Relaxed structures from a DFT study of an adlayer of CH3 on Cu(111)

They can include metastable forms and reference structures, such as a clean host or a free molecule. Learned potentials proposed many of the starting structures, and made any amorphous part.

A slab (C4Cu64H12), relaxed in rev-vdW-DF2 with the first 32 atoms held:
80
Lattice="10.2041 0 0 -5.102 8.837 0 0 0 22.5" pbc="T T F"
Cu 1.276 0.736 6
Cu 3.826 0.736 6
Cu 6.378 0.736 6
Cu 8.929 0.736 6
Cu 0 2.946 6
Cu 2.551 2.946 6
Cu 5.102 2.946 6
Cu 7.653 2.946 6
Cu -1.276 5.155 6
Cu 1.275 5.155 6
Cu 3.826 5.155 6
Cu 6.378 5.155 6
Cu -2.551 7.364 6
Cu 0 7.364 6
Cu 2.551 7.364 6
Cu 5.102 7.364 6
Cu 0 0 8.083
Cu 2.551 0 8.083
Cu 5.102 0 8.083
Cu 7.653 0 8.083
Cu -1.276 2.209 8.083
Cu 1.275 2.209 8.083
Cu 3.826 2.209 8.083
Cu 6.378 2.209 8.083
Cu -2.551 4.418 8.083
Cu 0 4.418 8.083
Cu 2.551 4.418 8.083
Cu 5.102 4.418 8.083
Cu -3.827 6.628 8.083
Cu -1.276 6.628 8.083
Cu 1.276 6.628 8.083
Cu 3.826 6.628 8.083
Cu 5.071 1.485 10.136
Cu -1.303 3.698 10.119
Cu 3.798 3.695 10.125
Cu 6.371 3.691 10.145
Cu -2.562 5.892 10.145
Cu 2.523 5.894 10.126
Cu -3.852 8.119 10.125
Cu -1.302 8.122 10.136
Cu 1.24 8.121 10.128
Cu 3.81 8.123 10.126
Cu -0.026 1.501 10.154
Cu 2.521 1.49 10.247
Cu 7.623 1.477 10.224
Cu 1.238 3.691 10.153
Cu -0.019 5.915 10.224
Cu 5.045 5.924 10.194
Cu 5.094 2.983 12.14
Cu -2.587 7.352 12.14
Cu 2.518 7.383 12.103
Cu 8.904 0.711 12.236
Cu -0.084 2.994 12.189
Cu 1.285 5.189 12.236
Cu 6.319 5.189 12.181
Cu 1.218 0.742 12.255
Cu 3.803 0.75 12.264
Cu 6.324 0.752 12.261
Cu 2.517 2.993 12.255
Cu 7.624 2.979 12.259
Cu -1.319 5.163 12.259
Cu 3.787 5.17 12.259
Cu -0.04 7.403 12.261
Cu 5.069 7.391 12.259
C -1.228 3.655 13.948
C 5.053 0.028 13.964
C -0.03 0.072 13.966
C 2.475 4.408 13.966
H 4.174 0.535 14.406
H 5.943 0.537 14.383
H 0.85 0.592 14.394
H 9.283 0.582 14.38
H -0.34 3.143 14.368
H 8.093 3.143 14.377
H 2.465 3.386 14.394
H -1.227 4.676 14.377
H 1.587 4.925 14.38
H 3.358 4.914 14.399
H -0.045 7.839 14.383
H 5.076 7.891 14.399

A slab (C5Cu64H15), relaxed in rev-vdW-DF2 with the first 32 atoms held:
84
Lattice="10.2041 0 0 -5.102 8.837 0 0 0 22.5" pbc="T T F"
Cu 1.276 0.736 6
Cu 3.826 0.736 6
Cu 6.378 0.736 6
Cu 8.929 0.736 6
Cu 0 2.946 6
Cu 2.551 2.946 6
Cu 5.102 2.946 6
Cu 7.653 2.946 6
Cu -1.276 5.155 6
Cu 1.275 5.155 6
Cu 3.826 5.155 6
Cu 6.378 5.155 6
Cu -2.551 7.364 6
Cu 0 7.364 6
Cu 2.551 7.364 6
Cu 5.102 7.364 6
Cu 0 0 8.083
Cu 2.551 0 8.083
Cu 5.102 0 8.083
Cu 7.653 0 8.083
Cu -1.276 2.209 8.083
Cu 1.275 2.209 8.083
Cu 3.826 2.209 8.083
Cu 6.378 2.209 8.083
Cu -2.551 4.418 8.083
Cu 0 4.418 8.083
Cu 2.551 4.418 8.083
Cu 5.102 4.418 8.083
Cu -3.827 6.628 8.083
Cu -1.276 6.628 8.083
Cu 1.276 6.628 8.083
Cu 3.826 6.628 8.083
Cu 2.528 1.489 10.118
Cu 5.067 1.477 10.149
Cu 7.624 1.49 10.131
Cu 2.522 5.909 10.121
Cu 5.07 5.902 10.143
Cu -0.013 1.513 10.177
Cu -1.325 3.683 10.166
Cu 1.255 3.701 10.183
Cu 3.811 3.686 10.199
Cu 6.353 3.725 10.16
Cu -2.542 5.889 10.163
Cu -0.014 5.889 10.153
Cu -3.847 8.13 10.153
Cu -1.327 8.109 10.171
Cu 1.273 8.133 10.181
Cu 3.818 8.089 10.171
Cu 3.74 0.74 12.206
Cu 8.902 0.74 12.154
Cu 1.237 0.804 12.238
Cu 2.517 2.91 12.225
Cu 7.571 2.933 12.218
Cu 5.098 2.967 12.228
Cu 1.297 5.205 12.226
Cu 3.754 5.178 12.207
Cu 6.332 5.219 12.209
Cu -2.587 7.342 12.244
Cu -0.053 7.404 12.154
Cu 5.105 7.41 12.222
Cu 6.329 0.753 12.258
Cu -0.093 3.003 12.266
Cu -1.249 5.132 12.282
Cu 2.523 7.378 12.258
C 6.377 6.606 13.944
C 2.488 1.527 13.955
C 6.232 2.216 13.961
C 2.631 5.855 13.963
C -0.764 4.229 14.113
H 1.614 1.007 14.394
H 3.384 1.025 14.366
H 6.18 1.182 14.359
H 2.481 2.548 14.386
H 5.351 2.743 14.378
H 7.119 2.673 14.429
H -0.231 3.307 14.42
H 1.792 5.311 14.429
H 3.554 5.384 14.359
H 6.365 5.578 14.359
H 2.61 6.88 14.382
H -2.941 7.099 14.391
H 5.491 7.118 14.366
H -1.762 4.174 14.573
H -0.228 5.071 14.575

A slab (C5Cu64H15), relaxed in rev-vdW-DF2 with the first 32 atoms held:
84
Lattice="10.2041 0 0 -5.102 8.837 0 0 0 22.5" pbc="T T F"
Cu 1.276 0.736 6
Cu 3.826 0.736 6
Cu 6.378 0.736 6
Cu 8.929 0.736 6
Cu 0 2.946 6
Cu 2.551 2.946 6
Cu 5.102 2.946 6
Cu 7.653 2.946 6
Cu -1.276 5.155 6
Cu 1.275 5.155 6
Cu 3.826 5.155 6
Cu 6.378 5.155 6
Cu -2.551 7.364 6
Cu 0 7.364 6
Cu 2.551 7.364 6
Cu 5.102 7.364 6
Cu 0 0 8.083
Cu 2.551 0 8.083
Cu 5.102 0 8.083
Cu 7.653 0 8.083
Cu -1.276 2.209 8.083
Cu 1.275 2.209 8.083
Cu 3.826 2.209 8.083
Cu 6.378 2.209 8.083
Cu -2.551 4.418 8.083
Cu 0 4.418 8.083
Cu 2.551 4.418 8.083
Cu 5.102 4.418 8.083
Cu -3.827 6.628 8.083
Cu -1.276 6.628 8.083
Cu 1.276 6.628 8.083
Cu 3.826 6.628 8.083
Cu 2.528 1.497 10.145
Cu 1.238 3.7 10.113
Cu 3.798 3.695 10.146
Cu 5.08 5.897 10.127
Cu -3.845 8.116 10.124
Cu -1.285 8.107 10.148
Cu 1.249 8.126 10.131
Cu 3.775 8.126 10.148
Cu -0.009 1.492 10.175
Cu 5.066 1.494 10.227
Cu 7.606 1.493 10.166
Cu -1.307 3.677 10.163
Cu 6.381 3.682 10.17
Cu -2.607 5.916 10.189
Cu -0.011 5.909 10.163
Cu 2.533 5.904 10.202
Cu 5.042 7.403 12.13
Cu 1.248 0.712 12.226
Cu 3.74 0.759 12.237
Cu 8.918 0.762 12.184
Cu -0.002 2.977 12.234
Cu 2.477 2.991 12.174
Cu 5.052 2.983 12.239
Cu 1.234 5.127 12.23
Cu -1.336 5.197 12.153
Cu 3.833 5.196 12.227
Cu -2.586 7.389 12.247
Cu 0.006 7.362 12.225
Cu 2.5 7.399 12.25
Cu 6.323 0.714 12.253
Cu 7.67 2.917 12.332
Cu 6.333 5.176 12.252
C 1.315 3.691 13.943
C 4.996 4.453 13.937
C 2.551 0.071 13.952
C 1.21 8.093 13.959
C 7.951 2.52 14.288
H 2.219 3.192 14.343
H 4.958 3.421 14.342
H 6.302 0.267 14.406
H 1.669 0.587 14.377
H 3.442 0.574 14.382
H 0.452 3.165 14.391
H 1.312 4.71 14.379
H 5.899 4.92 14.375
H 4.13 4.987 14.374
H 0.321 7.568 14.363
H 2.092 7.582 14.391
H -2.561 7.885 14.376
H 8.564 1.653 14.581
H 6.95 2.396 14.727
H -1.795 3.428 14.709

A slab (C5Cu64H15), relaxed in rev-vdW-DF2 with the first 32 atoms held:
84
Lattice="10.2041 0 0 -5.102 8.837 0 0 0 22.5" pbc="T T F"
Cu 1.276 0.736 6
Cu 3.826 0.736 6
Cu 6.378 0.736 6
Cu 8.929 0.736 6
Cu 0 2.946 6
Cu 2.551 2.946 6
Cu 5.102 2.946 6
Cu 7.653 2.946 6
Cu -1.276 5.155 6
Cu 1.275 5.155 6
Cu 3.826 5.155 6
Cu 6.378 5.155 6
Cu -2.551 7.364 6
Cu 0 7.364 6
Cu 2.551 7.364 6
Cu 5.102 7.364 6
Cu 0 0 8.083
Cu 2.551 0 8.083
Cu 5.102 0 8.083
Cu 7.653 0 8.083
Cu -1.276 2.209 8.083
Cu 1.275 2.209 8.083
Cu 3.826 2.209 8.083
Cu 6.378 2.209 8.083
Cu -2.551 4.418 8.083
Cu 0 4.418 8.083
Cu 2.551 4.418 8.083
Cu 5.102 4.418 8.083
Cu -3.827 6.628 8.083
Cu -1.276 6.628 8.083
Cu 1.276 6.628 8.083
Cu 3.826 6.628 8.083
Cu -0.017 1.477 10.129
Cu 5.071 1.49 10.126
Cu -1.296 3.688 10.133
Cu -2.577 5.897 10.128
Cu 2.526 5.901 10.127
Cu -3.854 8.121 10.13
Cu 1.252 8.133 10.149
Cu 2.51 1.488 10.22
Cu 7.642 1.499 10.217
Cu 1.272 3.719 10.165
Cu 3.789 3.664 10.178
Cu 6.336 3.686 10.161
Cu -0.048 5.887 10.168
Cu 5.1 5.922 10.188
Cu -1.27 8.121 10.173
Cu 3.776 8.097 10.169
Cu -0.014 2.971 12.128
Cu 3.818 5.168 12.147
Cu -2.568 7.392 12.131
Cu 3.812 0.749 12.242
Cu 8.911 0.746 12.242
Cu 6.324 0.805 12.214
Cu 5.044 2.934 12.234
Cu 7.649 3.009 12.248
Cu -1.355 5.158 12.229
Cu 1.238 5.208 12.232
Cu 6.341 5.176 12.244
Cu -0.035 7.35 12.233
Cu 2.475 7.367 12.222
Cu 1.219 0.72 12.26
Cu 5.062 7.388 12.26
Cu 2.455 2.991 12.353
C 5.159 1.492 13.944
C 10.134 0.008 13.962
C -2.495 4.364 13.971
C 1.239 6.705 13.953
C 1.987 3.05 14.308
H 0.807 0.504 14.417
H 9.244 0.53 14.369
H 4.281 0.957 14.353
H 6.051 0.994 14.374
H 5.131 2.508 14.384
H 7.708 3.349 14.414
H -1.611 4.878 14.396
H 6.823 4.885 14.381
H 1.229 5.695 14.4
H 0.361 7.236 14.369
H 2.129 7.215 14.373
H 5.006 7.821 14.384
H 0.932 3.183 14.595
H 2.348 2.109 14.748
H 2.572 3.883 14.728

A slab (C5Cu64H15), relaxed in rev-vdW-DF2 with the first 32 atoms held:
84
Lattice="10.2041 0 0 -5.102 8.837 0 0 0 22.5" pbc="T T F"
Cu 1.276 0.736 6
Cu 3.826 0.736 6
Cu 6.378 0.736 6
Cu 8.929 0.736 6
Cu 0 2.946 6
Cu 2.551 2.946 6
Cu 5.102 2.946 6
Cu 7.653 2.946 6
Cu -1.276 5.155 6
Cu 1.275 5.155 6
Cu 3.826 5.155 6
Cu 6.378 5.155 6
Cu -2.551 7.364 6
Cu 0 7.364 6
Cu 2.551 7.364 6
Cu 5.102 7.364 6
Cu 0 0 8.083
Cu 2.551 0 8.083
Cu 5.102 0 8.083
Cu 7.653 0 8.083
Cu -1.276 2.209 8.083
Cu 1.275 2.209 8.083
Cu 3.826 2.209 8.083
Cu 6.378 2.209 8.083
Cu -2.551 4.418 8.083
Cu 0 4.418 8.083
Cu 2.551 4.418 8.083
Cu 5.102 4.418 8.083
Cu -3.827 6.628 8.083
Cu -1.276 6.628 8.083
Cu 1.276 6.628 8.083
Cu 3.826 6.628 8.083
Cu 2.522 1.48 10.119
Cu 7.643 1.475 10.149
Cu 1.263 3.689 10.147
Cu 6.355 3.705 10.129
Cu -0.026 5.903 10.131
Cu 5.074 5.926 10.14
Cu 3.807 8.11 10.128
Cu -0.022 1.498 10.198
Cu 5.063 1.479 10.154
Cu -1.327 3.689 10.166
Cu 3.812 3.676 10.164
Cu -2.549 5.908 10.17
Cu 2.499 5.915 10.176
Cu -3.85 8.111 10.203
Cu -1.332 8.113 10.177
Cu 1.266 8.138 10.181
Cu -0.02 7.409 12.149
Cu 8.923 0.718 12.22
Cu 1.287 0.795 12.229
Cu 3.757 0.753 12.215
Cu 6.309 0.786 12.237
Cu 2.553 2.94 12.215
Cu 7.577 2.937 12.22
Cu -0.062 2.992 12.228
Cu 5.101 2.993 12.231
Cu 3.787 5.149 12.162
Cu -1.282 5.155 12.23
Cu 1.242 5.173 12.244
Cu 6.329 5.199 12.158
Cu 5.028 7.388 12.242
Cu -2.591 7.316 12.349
Cu 2.525 7.39 12.256
C 2.502 1.533 13.941
C -0.056 4.354 13.942
C 3.786 8.161 13.949
C 6.404 2.236 13.955
H 0.834 4.876 14.347
C -2.75 6.882 14.305
H 8.89 0.355 14.357
H 3.373 1.003 14.371
H 1.607 1.05 14.379
H 6.401 1.21 14.373
H 2.529 2.562 14.352
H 5.517 2.745 14.379
H 7.284 2.744 14.398
H -0.02 3.326 14.359
H -0.935 4.839 14.403
H 4.652 7.644 14.403
H 2.886 7.669 14.368
H -3.158 5.898 14.587
H -1.738 6.977 14.728
H -3.391 7.658 14.749

A slab (C6Cu64H18), relaxed in rev-vdW-DF2 with the first 32 atoms held:
88
Lattice="10.2041 0 0 -5.102 8.837 0 0 0 22.5" pbc="T T F"
Cu 1.276 0.736 6
Cu 3.826 0.736 6
Cu 6.378 0.736 6
Cu 8.929 0.736 6
Cu 0 2.946 6
Cu 2.551 2.946 6
Cu 5.102 2.946 6
Cu 7.653 2.946 6
Cu -1.276 5.155 6
Cu 1.275 5.155 6
Cu 3.826 5.155 6
Cu 6.378 5.155 6
Cu -2.551 7.364 6
Cu 0 7.364 6
Cu 2.551 7.364 6
Cu 5.102 7.364 6
Cu 0 0 8.083
Cu 2.551 0 8.083
Cu 5.102 0 8.083
Cu 7.653 0 8.083
Cu -1.276 2.209 8.083
Cu 1.275 2.209 8.083
Cu 3.826 2.209 8.083
Cu 6.378 2.209 8.083
Cu -2.551 4.418 8.083
Cu 0 4.418 8.083
Cu 2.551 4.418 8.083
Cu 5.102 4.418 8.083
Cu -3.827 6.628 8.083
Cu -1.276 6.628 8.083
Cu 1.276 6.628 8.083
Cu 3.826 6.628 8.083
Cu 2.519 1.488 10.116
Cu 5.068 1.477 10.145
Cu -2.547 5.889 10.15
Cu -0.012 5.89 10.148
Cu 2.53 5.92 10.116
Cu 5.066 5.906 10.145
Cu -0.039 1.498 10.21
Cu 7.645 1.474 10.172
Cu -1.32 3.678 10.151
Cu 1.253 3.697 10.176
Cu 3.811 3.684 10.194
Cu 6.353 3.718 10.157
Cu -3.854 8.133 10.153
Cu -1.328 8.11 10.161
Cu 1.275 8.139 10.179
Cu 3.817 8.116 10.193
Cu -0.057 7.405 12.145
Cu 3.735 0.736 12.197
Cu 1.255 0.795 12.232
Cu 2.512 2.91 12.211
Cu 5.104 2.964 12.231
Cu 7.594 2.962 12.203
Cu -1.255 5.143 12.249
Cu 1.301 5.21 12.21
Cu 3.754 5.171 12.203
Cu 6.338 5.212 12.206
Cu -2.585 7.337 12.239
Cu 2.503 7.366 12.243
Cu 5.11 7.383 12.21
Cu 8.91 0.712 12.342
Cu 6.304 0.77 12.26
Cu -0.086 3.028 12.252
C 2.456 1.522 13.947
C 6.428 6.508 13.944
C 6.013 2.2 13.992
C 2.579 5.814 13.953
C -0.805 4.133 14.068
C 8.971 0.52 14.334
H 1.572 1.033 14.4
H 3.34 1.005 14.362
H 5.953 1.162 14.373
H 2.479 2.55 14.362
H 6.911 2.645 14.443
H 5.14 2.727 14.422
H 0.042 3.516 14.423
H 1.718 5.289 14.407
H 3.484 5.31 14.351
H 6.498 5.48 14.357
H 2.583 6.83 14.386
H 5.516 6.949 14.381
H -2.918 7.059 14.378
H -1.711 3.743 14.55
H -0.624 5.147 14.468
H 8.015 0.141 14.723
H 9.131 1.533 14.732
H 4.675 8.711 14.71

A slab (C6Cu64H18), relaxed in rev-vdW-DF2 with the first 32 atoms held:
88
Lattice="10.2041 0 0 -5.102 8.837 0 0 0 22.5" pbc="T T F"
Cu 1.276 0.736 6
Cu 3.826 0.736 6
Cu 6.378 0.736 6
Cu 8.929 0.736 6
Cu 0 2.946 6
Cu 2.551 2.946 6
Cu 5.102 2.946 6
Cu 7.653 2.946 6
Cu -1.276 5.155 6
Cu 1.275 5.155 6
Cu 3.826 5.155 6
Cu 6.378 5.155 6
Cu -2.551 7.364 6
Cu 0 7.364 6
Cu 2.551 7.364 6
Cu 5.102 7.364 6
Cu 0 0 8.083
Cu 2.551 0 8.083
Cu 5.102 0 8.083
Cu 7.653 0 8.083
Cu -1.276 2.209 8.083
Cu 1.275 2.209 8.083
Cu 3.826 2.209 8.083
Cu 6.378 2.209 8.083
Cu -2.551 4.418 8.083
Cu 0 4.418 8.083
Cu 2.551 4.418 8.083
Cu 5.102 4.418 8.083
Cu -3.827 6.628 8.083
Cu -1.276 6.628 8.083
Cu 1.276 6.628 8.083
Cu 3.826 6.628 8.083
Cu -0.021 1.488 10.139
Cu 5.074 1.497 10.121
Cu -1.281 3.686 10.139
Cu 1.262 3.713 10.122
Cu -2.578 5.898 10.127
Cu -3.863 8.103 10.122
Cu 2.514 1.477 10.19
Cu 7.642 1.497 10.205
Cu 3.796 3.705 10.196
Cu 6.337 3.693 10.152
Cu -0.039 5.898 10.179
Cu 2.541 5.898 10.184
Cu 5.079 5.912 10.202
Cu -1.26 8.122 10.172
Cu 1.254 8.134 10.151
Cu 3.772 8.09 10.169
Cu -2.555 7.395 12.127
Cu 1.231 0.694 12.225
Cu 8.903 0.747 12.222
Cu 3.798 0.768 12.232
Cu 6.315 0.821 12.205
Cu 5.043 2.934 12.221
Cu 0.01 2.97 12.184
Cu 2.453 2.971 12.225
Cu 7.655 3.006 12.233
Cu 1.235 5.138 12.207
Cu -1.353 5.171 12.23
Cu 6.362 5.182 12.219
Cu 5.058 7.41 12.245
Cu 3.844 5.188 12.337
Cu -0.017 7.346 12.27
Cu 2.426 7.385 12.254
C 10.146 0.008 13.946
C 5.11 1.622 13.946
C 1.184 3.383 13.969
C -2.397 4.322 13.964
C 1.16 7.242 14.059
H 9.267 0.554 14.347
C 4.113 5.286 14.319
H 0.833 0.511 14.367
H 4.228 1.092 14.357
H 5.998 1.121 14.371
H 5.097 2.635 14.39
H 2.039 2.818 14.387
H 0.278 2.882 14.358
H 7.802 3.293 14.38
H 1.218 4.38 14.431
H -1.489 4.805 14.376
H 6.947 4.844 14.41
H 5.016 7.842 14.41
H 2 7.856 14.434
H 1.24 6.255 14.531
H 0.245 7.72 14.45
H 3.806 4.314 14.733
H 5.129 5.507 14.676
H 3.443 6.063 14.713

A slab (C6Cu64H18), relaxed in rev-vdW-DF2 with the first 32 atoms held:
88
Lattice="10.2041 0 0 -5.102 8.837 0 0 0 22.5" pbc="T T F"
Cu 1.276 0.736 6
Cu 3.826 0.736 6
Cu 6.378 0.736 6
Cu 8.929 0.736 6
Cu 0 2.946 6
Cu 2.551 2.946 6
Cu 5.102 2.946 6
Cu 7.653 2.946 6
Cu -1.276 5.155 6
Cu 1.275 5.155 6
Cu 3.826 5.155 6
Cu 6.378 5.155 6
Cu -2.551 7.364 6
Cu 0 7.364 6
Cu 2.551 7.364 6
Cu 5.102 7.364 6
Cu 0 0 8.083
Cu 2.551 0 8.083
Cu 5.102 0 8.083
Cu 7.653 0 8.083
Cu -1.276 2.209 8.083
Cu 1.275 2.209 8.083
Cu 3.826 2.209 8.083
Cu 6.378 2.209 8.083
Cu -2.551 4.418 8.083
Cu 0 4.418 8.083
Cu 2.551 4.418 8.083
Cu 5.102 4.418 8.083
Cu -3.827 6.628 8.083
Cu -1.276 6.628 8.083
Cu 1.276 6.628 8.083
Cu 3.826 6.628 8.083
Cu 5.084 1.483 10.135
Cu 7.626 1.487 10.137
Cu 3.802 3.706 10.142
Cu 5.082 5.912 10.131
Cu 1.246 8.102 10.115
Cu -0.004 1.48 10.158
Cu 2.51 1.474 10.159
Cu -1.298 3.728 10.167
Cu 1.238 3.669 10.178
Cu 6.35 3.688 10.21
Cu -2.584 5.895 10.173
Cu -0.048 5.918 10.159
Cu 2.532 5.91 10.159
Cu -3.861 8.109 10.161
Cu -1.293 8.137 10.18
Cu 3.801 8.132 10.198
Cu 6.348 0.707 12.172
Cu 3.784 0.808 12.238
Cu 8.902 0.792 12.219
Cu 5.046 2.923 12.219
Cu -0.045 2.97 12.245
Cu 2.509 2.983 12.209
Cu 7.624 2.955 12.219
Cu 1.24 5.148 12.151
Cu 3.788 5.21 12.221
Cu 6.293 5.184 12.228
Cu -2.564 7.408 12.174
Cu -0.008 7.406 12.233
Cu 2.466 7.397 12.226
Cu 5.046 7.353 12.239
Cu 1.246 0.687 12.314
Cu -1.322 5.251 12.333
C 8.776 2.204 13.918
C 5.016 5.799 13.946
C 1.285 8.183 13.943
C 4.03 2.227 13.962
C 1.309 0.264 14.281
H 6.403 0.378 14.343
H 8.775 1.185 14.348
H -0.55 2.723 14.35
H 7.884 2.711 14.338
C -1.402 5.64 14.304
H 4.006 1.208 14.391
H 4.921 2.721 14.397
H 3.149 2.761 14.362
H 4.145 5.251 14.357
H 5.912 5.303 14.367
H 4.987 6.803 14.401
H 0.401 7.693 14.389
H 2.168 7.673 14.378
H -1.74 6.64 14.614
H -3.025 8.392 14.623
H 1.529 1.251 14.715
H -2.095 4.9 14.73
H -0.398 5.466 14.721
H -4.766 8.766 14.665

A slab (C6Cu64H18), relaxed in rev-vdW-DF2 with the first 32 atoms held:
88
Lattice="10.2041 0 0 -5.102 8.837 0 0 0 22.5" pbc="T T F"
Cu 1.276 0.736 6
Cu 3.826 0.736 6
Cu 6.378 0.736 6
Cu 8.929 0.736 6
Cu 0 2.946 6
Cu 2.551 2.946 6
Cu 5.102 2.946 6
Cu 7.653 2.946 6
Cu -1.276 5.155 6
Cu 1.275 5.155 6
Cu 3.826 5.155 6
Cu 6.378 5.155 6
Cu -2.551 7.364 6
Cu 0 7.364 6
Cu 2.551 7.364 6
Cu 5.102 7.364 6
Cu 0 0 8.083
Cu 2.551 0 8.083
Cu 5.102 0 8.083
Cu 7.653 0 8.083
Cu -1.276 2.209 8.083
Cu 1.275 2.209 8.083
Cu 3.826 2.209 8.083
Cu 6.378 2.209 8.083
Cu -2.551 4.418 8.083
Cu 0 4.418 8.083
Cu 2.551 4.418 8.083
Cu 5.102 4.418 8.083
Cu -3.827 6.628 8.083
Cu -1.276 6.628 8.083
Cu 1.276 6.628 8.083
Cu 3.826 6.628 8.083
Cu -1.305 3.683 10.142
Cu 3.815 3.686 10.143
Cu 6.356 3.69 10.121
Cu 2.527 5.906 10.124
Cu -3.832 8.116 10.14
Cu -1.299 8.128 10.117
Cu 3.806 8.126 10.123
Cu -0.028 1.508 10.171
Cu 2.514 1.494 10.219
Cu 5.086 1.486 10.216
Cu 7.625 1.483 10.194
Cu 1.232 3.689 10.162
Cu -2.593 5.904 10.163
Cu -0.004 5.912 10.168
Cu 5.063 5.913 10.205
Cu 1.224 8.141 10.152
Cu -1.285 5.158 12.15
Cu 2.498 7.393 12.117
Cu 3.783 0.732 12.246
Cu 8.904 0.733 12.222
Cu 1.206 0.753 12.239
Cu 2.527 2.974 12.233
Cu 5.102 2.975 12.229
Cu 7.598 2.985 12.213
Cu 6.342 5.147 12.232
Cu 1.261 5.19 12.231
Cu 3.741 5.193 12.214
Cu -2.543 7.362 12.199
Cu -0.067 7.386 12.227
Cu 5.073 7.403 12.226
Cu -0.084 2.997 12.313
Cu 6.394 0.721 12.352
C 2.637 4.553 13.937
C -1.427 8.021 13.936
C -4.989 8.715 13.945
C 6.176 3.864 13.954
C 6.707 0.519 14.322
C -0.441 3.261 14.275
H 2.651 3.521 14.338
H 3.655 0.21 14.352
H 0.995 0.406 14.36
H 9.431 0.357 14.388
H 5.291 3.33 14.355
H 7.059 3.382 14.399
H 6.128 4.888 14.377
H 1.744 5.043 14.368
H 3.512 5.069 14.378
H -2.312 7.5 14.352
H -0.543 7.524 14.377
H 5.256 7.688 14.363
H -0.665 4.293 14.591
H 1.797 8.319 14.64
H 7.521 1.151 14.701
H -1.235 2.607 14.659
H 0.508 2.952 14.737
H 5.767 0.862 14.779

A slab (C7Cu64H21), relaxed in rev-vdW-DF2 with the first 32 atoms held:
92
Lattice="10.2041 0 0 -5.102 8.837 0 0 0 22.5" pbc="T T F"
Cu 1.276 0.736 6
Cu 3.826 0.736 6
Cu 6.378 0.736 6
Cu 8.929 0.736 6
Cu 0 2.946 6
Cu 2.551 2.946 6
Cu 5.102 2.946 6
Cu 7.653 2.946 6
Cu -1.276 5.155 6
Cu 1.275 5.155 6
Cu 3.826 5.155 6
Cu 6.378 5.155 6
Cu -2.551 7.364 6
Cu 0 7.364 6
Cu 2.551 7.364 6
Cu 5.102 7.364 6
Cu 0 0 8.083
Cu 2.551 0 8.083
Cu 5.102 0 8.083
Cu 7.653 0 8.083
Cu -1.276 2.209 8.083
Cu 1.275 2.209 8.083
Cu 3.826 2.209 8.083
Cu 6.378 2.209 8.083
Cu -2.551 4.418 8.083
Cu 0 4.418 8.083
Cu 2.551 4.418 8.083
Cu 5.102 4.418 8.083
Cu -3.827 6.628 8.083
Cu -1.276 6.628 8.083
Cu 1.276 6.628 8.083
Cu 3.826 6.628 8.083
Cu -0.042 1.476 10.144
Cu 2.541 1.479 10.14
Cu 5.076 1.496 10.121
Cu 1.249 3.712 10.143
Cu -0.034 5.896 10.121
Cu 3.81 8.11 10.122
Cu 7.619 1.506 10.19
Cu -1.297 3.688 10.185
Cu 3.79 3.696 10.189
Cu 6.353 3.689 10.167
Cu -2.571 5.911 10.17
Cu 2.543 5.903 10.195
Cu 5.068 5.906 10.167
Cu -3.848 8.122 10.184
Cu -1.314 8.1 10.191
Cu 1.249 8.111 10.164
Cu 3.822 0.745 12.203
Cu 8.86 0.73 12.21
Cu 1.257 0.79 12.213
Cu 6.274 0.769 12.197
Cu -0.021 2.928 12.206
Cu 5.059 2.928 12.225
Cu 2.467 2.964 12.212
Cu -1.283 5.19 12.224
Cu 1.225 5.213 12.202
Cu 6.34 5.17 12.173
Cu -0.024 7.325 12.203
Cu 2.557 7.431 12.211
Cu 5.036 7.401 12.207
Cu 7.649 3.017 12.334
Cu 3.817 5.118 12.335
Cu -2.654 7.388 12.333
C 5.027 1.31 13.935
C 1.24 2.222 13.927
C 0.153 5.959 13.938
C 3.603 8.278 13.948
H 4.105 0.849 14.344
C 7.711 3.298 14.317
C 3.995 4.947 14.323
C -2.923 7.33 14.317
H 8.765 0.467 14.361
H 5.868 0.732 14.364
H 1.242 1.206 14.363
H 5.096 2.318 14.376
H 0.356 2.732 14.355
H 2.121 2.736 14.356
H 1.008 5.399 14.364
H -0.76 5.522 14.374
H 0.226 6.984 14.352
H 4.443 7.712 14.381
H 2.682 7.836 14.376
H 7.533 2.292 14.729
H -1.532 3.663 14.704
H 3.873 3.927 14.711
H 6.917 3.966 14.682
H 4.959 5.337 14.684
H 3.191 5.574 14.736
H -3.057 6.299 14.681
H -1.984 7.725 14.734
H -3.754 7.938 14.699
